Relaxed surfaces of VLiTiZnN4 (I-4)

Miller indices refer to the conventional cell with roughly a = 4.6 Å, c = 8.7 Å. A slab's termination, or an adsorbate's site, needn't be the most stable one. Unless it was free, the lattice is the bulk crystal's, which may come from another functional.

A (101) slab (3 Li, 12 N, 3 Ti, 3 V and 3 Zn atoms), relaxed in r2SCAN with the first 8 atoms held:
24
Lattice="4.6074 0 0 -2.3037 4.91 0 0 0 26.2368" pbc="T T F"
Li 0 1.667 11.419
N 3.284 0.153 12
Zn 2.304 3.582 12.436
N 1.224 1.987 13.087
V 2.304 0.587 13.453
N -0.98 4.05 13.907
Ti 0 2.501 14.47
N 3.383 1.067 14.818
Li 0.022 3.676 7.541
N 3.297 2.406 7.964
Zn -0.233 0.996 8.699
N 1.192 4.187 8.972
V 2.305 2.765 9.321
N 1.336 1.265 9.792
Ti -0.022 4.636 10.409
N -1.237 3.218 10.745
Li 2.304 4.419 15.482
N 0.999 2.902 16.055
Zn 2.311 1.422 16.524
N -1.093 4.735 17.169
V 0.033 3.321 17.522
N 3.723 1.814 17.95
Ti 0.011 0.298 18.522
N 1.113 3.86 18.798

A (110) slab (8 Li, 32 N, 8 Ti, 8 V and 8 Zn atoms), relaxed in r2SCAN:
64
Lattice="6.5158 0 0 0 8.6721 0 0 0 27.7316" pbc="T T F"
N 6.382 0.753 7.013
Zn 1.469 1.71 7.396
N 3.062 2.638 7.502
Ti 4.929 1.968 7.551
N 5.262 3.638 8.327
V 6.472 0.011 8.722
V 3.588 3.905 8.798
Li 0.104 4.815 9.04
N 5.015 0.909 9.162
N 3.238 5.626 9.205
Li 3.204 0.263 9.336
N 1.355 0.851 9.381
N 6.364 6.932 9.482
Ti 4.597 6.499 10.306
N 3.233 3.067 10.391
Zn 1.709 6.582 10.369
Ti 1.617 2.185 10.724
Zn 5.006 2.2 10.731
N 0.132 3.41 10.768
N 3.33 7.802 10.906
N 5.009 5.553 11.952
Li 3.23 4.423 12.081
V 6.5 4.516 12.153
N 1.422 5.604 12.186
N 1.802 1.172 12.333
V 3.291 0.141 12.362
N 4.791 1.166 12.44
Li 0.029 0.22 12.468
N 6.439 3.439 13.639
Zn 4.911 6.636 13.722
Ti 1.607 6.665 13.794
N 3.207 7.723 13.775
Ti 4.909 2.329 13.937
Zn 1.605 2.3 14.01
N 3.309 3.387 13.956
N 0.076 7.775 14.092
Li 6.487 4.556 15.263
N 1.724 5.502 15.291
V 3.225 4.477 15.37
N 4.713 5.508 15.399
N 5.093 1.268 15.545
V 0.016 0.18 15.579
Li 3.286 0.087 15.65
N 1.507 1.217 15.78
N 3.185 3.466 16.825
Zn 1.51 6.536 17
Ti 4.899 6.522 17.007
N 6.383 7.746 16.964
N 3.283 7.403 17.341
Ti 1.919 2.163 17.426
Zn 4.807 2.246 17.362
N 0.152 2.596 18.25
Li 3.312 4.599 18.395
N 5.161 5.187 18.35
N 3.277 1.29 18.527
N 1.501 5.245 18.57
Li 6.412 0.479 18.691
V 2.928 8.241 18.933
V 0.044 4.347 19.009
N 1.254 7.974 19.404
Ti 1.587 6.304 20.181
N 3.454 6.974 20.229
Zn 5.047 6.046 20.336
N 0.134 5.089 20.718

A (112) slab (4 Li, 16 N, 4 Ti, 4 V and 4 Zn atoms), relaxed in r2SCAN with the first 12 atoms held:
32
Lattice="5.4236 0 0 0 6.5158 0 0 0 25.0135" pbc="T T F"
V 1.51 0 10.651
Ti 4.221 1.629 10.651
Li 1.51 3.258 10.651
Zn 4.221 4.887 10.651
N 1.486 6.445 12.454
N 4.167 1.802 12.559
N 1.279 3.328 12.731
N 4.083 4.714 12.672
Li 4.976 0 13.255
Zn 2.264 1.629 13.255
V 4.976 3.258 13.255
Ti 2.264 4.887 13.255
N 2.802 1.826 7.507
N 5.294 3.431 7.561
N 2.531 4.737 7.593
V 3.515 3.275 8.049
Ti 0.792 4.945 8.013
Li 3.18 0.049 8.115
Zn 1.04 2.046 8.187
N 3.488 3.189 9.908
N 0.701 5.073 9.917
N 0.621 1.452 10.016
N 3.224 0.059 10.14
N 1.957 1.428 15.078
N 4.967 3.134 15.116
N 2.108 5.035 15.163
Li 2.996 3.22 15.57
Zn 0.151 4.948 15.566
N 4.612 0.123 15.777
V 2.709 0.08 15.993
Ti 0.423 1.482 16.163
N 1.688 0.494 17.308

A (121) slab (6 Li, 24 N, 6 Ti, 6 V and 6 Zn atoms), relaxed in r2SCAN with the first 18 atoms held:
48
Lattice="5.4236 0 0 0.4474 8.4658 0 0 0 26.3637" pbc="T T F"
Ti 4.669 4.285 10.995
N 5.64 7.827 11.359
V 3.914 7.316 11.496
N 4.614 2.589 11.889
Zn 2.712 1.881 11.997
N 3.891 5.624 12.125
Li 1.957 4.911 12.499
N 3.02 8.414 12.616
Ti 1.202 7.942 13
N 1.726 3.019 13.364
V 5.424 2.507 13.501
N 1.148 6.247 13.894
Zn 4.669 5.538 14.002
N 5.4 0.816 14.13
Li 3.467 0.103 14.503
N 4.53 3.606 14.62
Ti 2.712 3.134 15.004
N 3.683 6.676 15.369
N 1.67 0.304 7.436
V 0.444 8.391 7.459
N 1.269 3.628 7.997
N 5.68 6.938 8.234
Zn 4.92 3.027 8.275
N 4.484 1.152 8.444
Li 3.934 6.053 8.587
Ti 2.705 0.616 8.949
N 3.775 4.208 9.337
V 1.999 3.644 9.494
Zn 1.191 6.614 9.943
N 3.092 7.379 9.932
N 1.965 1.911 10.158
Li 5.464 1.201 10.409
N 1.038 4.753 10.66
V 1.966 6.196 15.481
Zn 0.708 0.843 15.962
N 2.627 1.557 16.092
Li 5.106 4.255 16.172
N 1.846 4.449 16.165
N 1.089 7.372 16.6
Ti 4.784 6.817 17.119
N 5.259 2.174 17.359
V 3.585 1.489 17.623
Ti 1.196 3.488 17.729
N 5.293 5.085 18.028
N 4.032 8.235 18.11
Li 2.095 7.86 18.235
N 2.646 2.714 18.727
Zn 3.949 4.02 18.653
